Relaxed structures from a DFT study of Ru(cyclo[CCH2CH2CHCHCH2CH2CH])(CO)3 adsorbed on Ru(0001)

They can include metastable forms and reference structures, such as a clean host or a free molecule. Learned potentials proposed many of the starting structures, and made any amorphous part.

A slab (C11H11O3Ru101), relaxed in rev-vdW-DF2 with the first 50 atoms held:
126
Lattice="13.5531 0 0 -6.7765 11.7373 0 0 0 25" pbc="T T F"
Ru 0 1.565 6
Ru 2.711 1.565 6
Ru 5.421 1.565 6
Ru 8.132 1.565 6
Ru 10.842 1.565 6
Ru -1.355 3.912 6
Ru 1.355 3.912 6
Ru 4.066 3.912 6
Ru 6.777 3.912 6
Ru 9.487 3.912 6
Ru -2.711 6.26 6
Ru 0 6.26 6
Ru 2.711 6.26 6
Ru 5.421 6.26 6
Ru 8.132 6.26 6
Ru -4.066 8.607 6
Ru -1.355 8.607 6
Ru 1.355 8.607 6
Ru 4.066 8.607 6
Ru 6.776 8.607 6
Ru -5.421 10.955 6
Ru -2.711 10.955 6
Ru 0 10.955 6
Ru 2.711 10.955 6
Ru 5.421 10.955 6
Ru 1.355 0.782 8.138
Ru 4.066 0.782 8.138
Ru 6.777 0.782 8.138
Ru 9.487 0.782 8.138
Ru 12.198 0.782 8.138
Ru 0 3.13 8.138
Ru 2.711 3.13 8.138
Ru 5.421 3.13 8.138
Ru 8.132 3.13 8.138
Ru 10.843 3.13 8.138
Ru -1.355 5.477 8.138
Ru 1.355 5.477 8.138
Ru 4.066 5.477 8.138
Ru 6.777 5.477 8.138
Ru 9.487 5.477 8.138
Ru -2.711 7.825 8.138
Ru 0 7.825 8.138
Ru 2.711 7.825 8.138
Ru 5.421 7.825 8.138
Ru 8.132 7.825 8.138
Ru -4.066 10.172 8.138
Ru -1.355 10.172 8.138
Ru 1.355 10.172 8.138
Ru 4.066 10.172 8.138
Ru 6.777 10.172 8.138
Ru -2.696 6.246 10.248
Ru -4.074 8.601 10.225
Ru 0.005 1.566 10.282
Ru 2.703 1.566 10.284
Ru 5.42 1.566 10.287
Ru 8.128 1.564 10.27
Ru 10.843 1.565 10.275
Ru -1.358 3.917 10.275
Ru 1.355 3.918 10.271
Ru 4.062 3.905 10.278
Ru 6.772 3.904 10.27
Ru 9.501 3.908 10.272
Ru -0.002 6.255 10.271
Ru 2.712 6.258 10.277
Ru 5.414 6.274 10.256
Ru 8.124 6.273 10.273
Ru -1.346 8.601 10.263
Ru 1.35 8.611 10.275
Ru 4.081 8.601 10.277
Ru 6.772 8.585 10.263
Ru -5.422 10.957 10.279
Ru -2.712 10.958 10.27
Ru 0 10.961 10.279
Ru 2.703 10.954 10.274
Ru 5.405 10.952 10.276
Ru 1.329 0.809 12.348
Ru 4.081 0.792 12.333
Ru 6.783 0.779 12.341
Ru 9.482 0.788 12.337
Ru 12.187 0.799 12.331
Ru -0.002 3.144 12.34
Ru 2.705 3.132 12.337
Ru 5.426 3.115 12.338
Ru 8.124 3.141 12.33
Ru 10.836 3.091 12.342
Ru 6.809 5.435 12.316
Ru 1.325 5.462 12.335
Ru 0.015 7.848 12.332
Ru -2.719 7.851 12.345
Ru -1.345 10.159 12.34
Ru 1.325 10.187 12.336
Ru 4.025 10.233 12.334
Ru 6.739 10.175 12.338
Ru 9.45 5.44 12.377
Ru -1.333 5.479 12.449
Ru 4.091 5.458 12.359
Ru 2.69 7.835 12.359
Ru 8.115 7.791 12.398
Ru -4.052 10.193 12.391
Ru 5.379 7.871 12.703
C -2.716 6.296 13.722
H 6.974 10.013 14.13
H 4.076 5.675 14.242
H 2.835 7.567 14.248
C 3.967 7.817 14.334
C 6.497 8.961 14.342
C 4.774 6.6 14.35
C 7.569 7.961 14.438
C -4.293 10.48 14.476
Ru -3.941 8.573 14.573
O -3.042 6.495 14.91
H 3.632 9.857 14.885
H 7.896 5.902 14.963
O -4.552 11.487 15.066
C 7.267 6.738 15.31
C 4.135 8.964 15.309
C 5.793 6.241 15.432
H 5.831 5.141 15.491
C 5.61 9.264 15.566
H 5.729 10.322 15.847
H 7.622 6.947 16.335
H 3.602 8.745 16.255
H 5.374 6.579 16.395
H 5.985 8.679 16.419
C -3.964 8.824 16.479
O -4.015 9.029 17.614

A slab (C11H11O3Ru101), relaxed in rev-vdW-DF2 with the first 50 atoms held:
126
Lattice="13.5531 0 0 -6.7765 11.7373 0 0 0 25" pbc="T T F"
Ru 0 1.565 6
Ru 2.711 1.565 6
Ru 5.421 1.565 6
Ru 8.132 1.565 6
Ru 10.842 1.565 6
Ru -1.355 3.912 6
Ru 1.355 3.912 6
Ru 4.066 3.912 6
Ru 6.777 3.912 6
Ru 9.487 3.912 6
Ru -2.711 6.26 6
Ru 0 6.26 6
Ru 2.711 6.26 6
Ru 5.421 6.26 6
Ru 8.132 6.26 6
Ru -4.066 8.607 6
Ru -1.355 8.607 6
Ru 1.355 8.607 6
Ru 4.066 8.607 6
Ru 6.776 8.607 6
Ru -5.421 10.955 6
Ru -2.711 10.955 6
Ru 0 10.955 6
Ru 2.711 10.955 6
Ru 5.421 10.955 6
Ru 1.355 0.782 8.138
Ru 4.066 0.782 8.138
Ru 6.777 0.782 8.138
Ru 9.487 0.782 8.138
Ru 12.198 0.782 8.138
Ru 0 3.13 8.138
Ru 2.711 3.13 8.138
Ru 5.421 3.13 8.138
Ru 8.132 3.13 8.138
Ru 10.843 3.13 8.138
Ru -1.355 5.477 8.138
Ru 1.355 5.477 8.138
Ru 4.066 5.477 8.138
Ru 6.777 5.477 8.138
Ru 9.487 5.477 8.138
Ru -2.711 7.825 8.138
Ru 0 7.825 8.138
Ru 2.711 7.825 8.138
Ru 5.421 7.825 8.138
Ru 8.132 7.825 8.138
Ru -4.066 10.172 8.138
Ru -1.355 10.172 8.138
Ru 1.355 10.172 8.138
Ru 4.066 10.172 8.138
Ru 6.777 10.172 8.138
Ru 2.728 1.568 10.223
Ru 4.085 3.933 10.248
Ru -5.425 10.936 10.242
Ru -0.015 1.567 10.268
Ru 5.405 1.563 10.285
Ru 8.137 1.567 10.279
Ru 10.842 1.557 10.298
Ru -1.361 3.911 10.279
Ru 1.345 3.927 10.258
Ru 6.769 3.921 10.274
Ru 9.493 3.911 10.277
Ru 5.418 6.25 10.277
Ru -2.71 6.254 10.277
Ru 0 6.261 10.272
Ru 2.718 6.263 10.273
Ru 8.132 6.258 10.276
Ru -4.064 8.607 10.276
Ru -1.362 8.612 10.255
Ru 1.359 8.608 10.283
Ru 4.063 8.606 10.277
Ru 6.78 8.606 10.275
Ru -2.719 10.969 10.287
Ru -0.004 10.955 10.26
Ru 2.718 10.953 10.28
Ru 5.417 10.956 10.29
Ru 1.358 0.76 12.326
Ru 6.798 0.82 12.333
Ru 9.483 0.794 12.339
Ru 8.134 3.134 12.335
Ru 10.825 3.149 12.342
Ru 0.026 3.168 12.337
Ru 2.692 3.152 12.312
Ru -1.348 5.446 12.336
Ru 1.331 5.489 12.329
Ru 6.814 5.496 12.345
Ru 9.488 5.459 12.335
Ru -2.731 7.793 12.336
Ru 0.003 7.795 12.346
Ru 2.745 7.807 12.341
Ru 5.423 7.818 12.34
Ru 8.109 7.814 12.336
Ru 6.766 10.123 12.322
Ru 1.383 10.191 12.35
Ru 4.076 10.155 12.341
Ru 12.199 0.786 12.393
Ru 5.465 3.108 12.417
Ru 4.054 5.496 12.448
Ru -4.057 10.165 12.398
Ru -1.324 10.162 12.425
Ru 4.028 0.77 12.468
C 4.036 3.875 13.733
C 0.635 1.196 14.175
H -0.145 8.194 14.252
C -0.925 9.043 14.258
H 0.893 10.145 14.282
C -0.241 10.317 14.293
H -2.628 7.702 14.382
C 3.735 0.139 14.501
H 6.824 0.681 14.509
C -3.718 10.562 14.531
O -0.508 1.002 14.584
Ru 2.436 1.836 14.559
H -4.809 10.678 14.644
O 3.896 3.541 14.931
C -2.135 8.52 15.004
C -0.466 11.592 15.08
C 4.907 0.356 15.458
C -3.24 9.464 15.471
H 5.026 1.436 15.635
H -4.106 8.826 15.71
H -1.778 7.923 15.867
H 0.14 11.544 16.007
C 2.118 1.53 16.418
H -2.93 9.915 16.432
H -2.149 11.662 16.436
O 1.9 1.278 17.526

A slab (C11H11O3Ru101), relaxed in rev-vdW-DF2 with the first 50 atoms held:
126
Lattice="13.5531 0 0 -6.7765 11.7373 0 0 0 25" pbc="T T F"
Ru 0 1.565 6
Ru 2.711 1.565 6
Ru 5.421 1.565 6
Ru 8.132 1.565 6
Ru 10.842 1.565 6
Ru -1.355 3.912 6
Ru 1.355 3.912 6
Ru 4.066 3.912 6
Ru 6.777 3.912 6
Ru 9.487 3.912 6
Ru -2.711 6.26 6
Ru 0 6.26 6
Ru 2.711 6.26 6
Ru 5.421 6.26 6
Ru 8.132 6.26 6
Ru -4.066 8.607 6
Ru -1.355 8.607 6
Ru 1.355 8.607 6
Ru 4.066 8.607 6
Ru 6.776 8.607 6
Ru -5.421 10.955 6
Ru -2.711 10.955 6
Ru 0 10.955 6
Ru 2.711 10.955 6
Ru 5.421 10.955 6
Ru 1.355 0.782 8.138
Ru 4.066 0.782 8.138
Ru 6.777 0.782 8.138
Ru 9.487 0.782 8.138
Ru 12.198 0.782 8.138
Ru 0 3.13 8.138
Ru 2.711 3.13 8.138
Ru 5.421 3.13 8.138
Ru 8.132 3.13 8.138
Ru 10.843 3.13 8.138
Ru -1.355 5.477 8.138
Ru 1.355 5.477 8.138
Ru 4.066 5.477 8.138
Ru 6.777 5.477 8.138
Ru 9.487 5.477 8.138
Ru -2.711 7.825 8.138
Ru 0 7.825 8.138
Ru 2.711 7.825 8.138
Ru 5.421 7.825 8.138
Ru 8.132 7.825 8.138
Ru -4.066 10.172 8.138
Ru -1.355 10.172 8.138
Ru 1.355 10.172 8.138
Ru 4.066 10.172 8.138
Ru 6.777 10.172 8.138
Ru 5.415 6.257 10.247
Ru 6.776 8.594 10.241
Ru 0.004 1.569 10.281
Ru 2.705 1.568 10.293
Ru 5.415 1.558 10.276
Ru 8.136 1.566 10.28
Ru 10.839 1.565 10.282
Ru -1.354 3.912 10.276
Ru 1.351 3.911 10.266
Ru 4.06 3.909 10.27
Ru 6.78 3.908 10.271
Ru 9.485 3.94 10.282
Ru -2.72 6.245 10.253
Ru 0.013 6.264 10.263
Ru 2.717 6.254 10.289
Ru 8.151 6.251 10.262
Ru -4.064 8.601 10.277
Ru -1.345 8.605 10.268
Ru 1.361 8.61 10.278
Ru 4.076 8.603 10.274
Ru -5.416 10.966 10.261
Ru -2.711 10.961 10.272
Ru -0.002 10.951 10.275
Ru 2.705 10.962 10.279
Ru 5.409 10.969 10.261
Ru 4.092 0.786 12.335
Ru 6.775 0.784 12.337
Ru 9.479 0.781 12.334
Ru 12.173 0.818 12.321
Ru 0.02 3.122 12.329
Ru 5.412 3.108 12.325
Ru 8.098 3.069 12.334
Ru 2.716 3.16 12.34
Ru 1.354 5.482 12.336
Ru 4.06 5.462 12.332
Ru 0.035 7.846 12.329
Ru 2.696 7.795 12.33
Ru -2.675 7.863 12.322
Ru -4.038 10.148 12.342
Ru -1.355 10.158 12.33
Ru 1.326 10.182 12.331
Ru 6.792 10.211 12.324
Ru 1.364 0.796 12.392
Ru 10.828 3.106 12.372
Ru 6.749 5.449 12.351
Ru -1.316 5.471 12.352
Ru 5.424 7.832 12.414
Ru 8.214 7.814 12.389
Ru 4.03 10.181 12.372
Ru 9.466 5.434 12.751
H 6.648 5.77 14.119
C 5.154 8.921 14.124
H -1.345 5.337 14.19
C -5.951 10.655 14.166
H 10.993 3.422 14.314
C -2.503 5.57 14.268
C 7.832 5.663 14.3
C 8.476 6.953 14.325
C 10.31 4.334 14.443
O 4.186 9.586 14.518
O 1.251 -0.001 14.567
H -2.136 7.658 14.566
Ru 7.068 8.809 14.574
H 7.297 3.76 15.079
C -2.637 6.822 15.117
C 7.939 4.602 15.389
C -4.071 7.243 15.439
C 9.368 4.089 15.618
H -4.052 8.324 15.659
H 9.333 3.008 15.821
H -2.041 6.724 16.046
H 7.503 4.993 16.328
H 9.125 6.752 16.361
H 9.816 4.556 16.512
C 6.863 8.971 16.451
O 6.713 9.092 17.596

A slab (C11H11O3Ru101), relaxed in rev-vdW-DF2 with the first 50 atoms held:
126
Lattice="13.5531 0 0 -6.7765 11.7373 0 0 0 25" pbc="T T F"
Ru 0 1.565 6
Ru 2.711 1.565 6
Ru 5.421 1.565 6
Ru 8.132 1.565 6
Ru 10.842 1.565 6
Ru -1.355 3.912 6
Ru 1.355 3.912 6
Ru 4.066 3.912 6
Ru 6.777 3.912 6
Ru 9.487 3.912 6
Ru -2.711 6.26 6
Ru 0 6.26 6
Ru 2.711 6.26 6
Ru 5.421 6.26 6
Ru 8.132 6.26 6
Ru -4.066 8.607 6
Ru -1.355 8.607 6
Ru 1.355 8.607 6
Ru 4.066 8.607 6
Ru 6.776 8.607 6
Ru -5.421 10.955 6
Ru -2.711 10.955 6
Ru 0 10.955 6
Ru 2.711 10.955 6
Ru 5.421 10.955 6
Ru 1.355 0.782 8.138
Ru 4.066 0.782 8.138
Ru 6.777 0.782 8.138
Ru 9.487 0.782 8.138
Ru 12.198 0.782 8.138
Ru 0 3.13 8.138
Ru 2.711 3.13 8.138
Ru 5.421 3.13 8.138
Ru 8.132 3.13 8.138
Ru 10.843 3.13 8.138
Ru -1.355 5.477 8.138
Ru 1.355 5.477 8.138
Ru 4.066 5.477 8.138
Ru 6.777 5.477 8.138
Ru 9.487 5.477 8.138
Ru -2.711 7.825 8.138
Ru 0 7.825 8.138
Ru 2.711 7.825 8.138
Ru 5.421 7.825 8.138
Ru 8.132 7.825 8.138
Ru -4.066 10.172 8.138
Ru -1.355 10.172 8.138
Ru 1.355 10.172 8.138
Ru 4.066 10.172 8.138
Ru 6.777 10.172 8.138
Ru 8.142 6.243 10.246
Ru 5.414 6.262 10.24
Ru 6.779 8.604 10.239
Ru 0.005 1.572 10.279
Ru 2.711 1.567 10.286
Ru 5.419 1.558 10.275
Ru 8.139 1.565 10.279
Ru 10.842 1.563 10.281
Ru -1.355 3.912 10.276
Ru 1.352 3.914 10.262
Ru 4.062 3.911 10.267
Ru 6.78 3.906 10.268
Ru 9.49 3.937 10.277
Ru -2.723 6.246 10.262
Ru 0.014 6.264 10.265
Ru 2.719 6.257 10.291
Ru -4.064 8.6 10.28
Ru -1.347 8.608 10.269
Ru 1.362 8.611 10.28
Ru 4.078 8.601 10.284
Ru -5.408 10.966 10.261
Ru -2.715 10.955 10.27
Ru -0.001 10.951 10.276
Ru 2.701 10.96 10.28
Ru 5.408 10.972 10.265
Ru 4.099 0.795 12.334
Ru 6.782 0.786 12.336
Ru 9.481 0.781 12.334
Ru 12.18 0.816 12.32
Ru 0.022 3.129 12.324
Ru 5.409 3.102 12.324
Ru 8.101 3.069 12.331
Ru 2.718 3.165 12.334
Ru 6.745 5.444 12.346
Ru 1.358 5.484 12.336
Ru 4.068 5.469 12.332
Ru 0.034 7.845 12.33
Ru 2.702 7.793 12.338
Ru -2.667 7.875 12.329
Ru -1.359 10.16 12.334
Ru 1.326 10.182 12.335
Ru 6.782 10.18 12.308
Ru 1.364 0.816 12.381
Ru 10.833 3.101 12.374
Ru -1.311 5.473 12.355
Ru 8.206 7.77 12.377
Ru 5.446 7.852 12.427
Ru -4.051 10.138 12.424
Ru 4.035 10.185 12.368
Ru 9.495 5.437 12.755
C -5.398 10.7 13.966
H 6.626 5.782 14.105
C 5.369 9.086 14.084
H -1.343 5.338 14.208
C 8.55 6.858 14.23
H 10.996 3.416 14.323
C -2.496 5.564 14.292
C 7.815 5.624 14.266
O 1.403 0.131 14.438
C 10.314 4.326 14.453
O 4.379 9.727 14.492
H -2.124 7.645 14.635
Ru 7.28 8.987 14.574
H 7.28 3.727 15.063
C -2.645 6.807 15.158
C 7.917 4.575 15.366
C -4.101 7.209 15.411
C 9.351 4.073 15.609
H -4.119 8.3 15.617
H 9.32 2.991 15.806
H -2.093 6.687 16.111
H 7.475 4.972 16.3
H 9.059 6.724 16.32
C 6.9 9.671 16.291
H 9.78 4.538 16.514
O 6.647 10.117 17.331
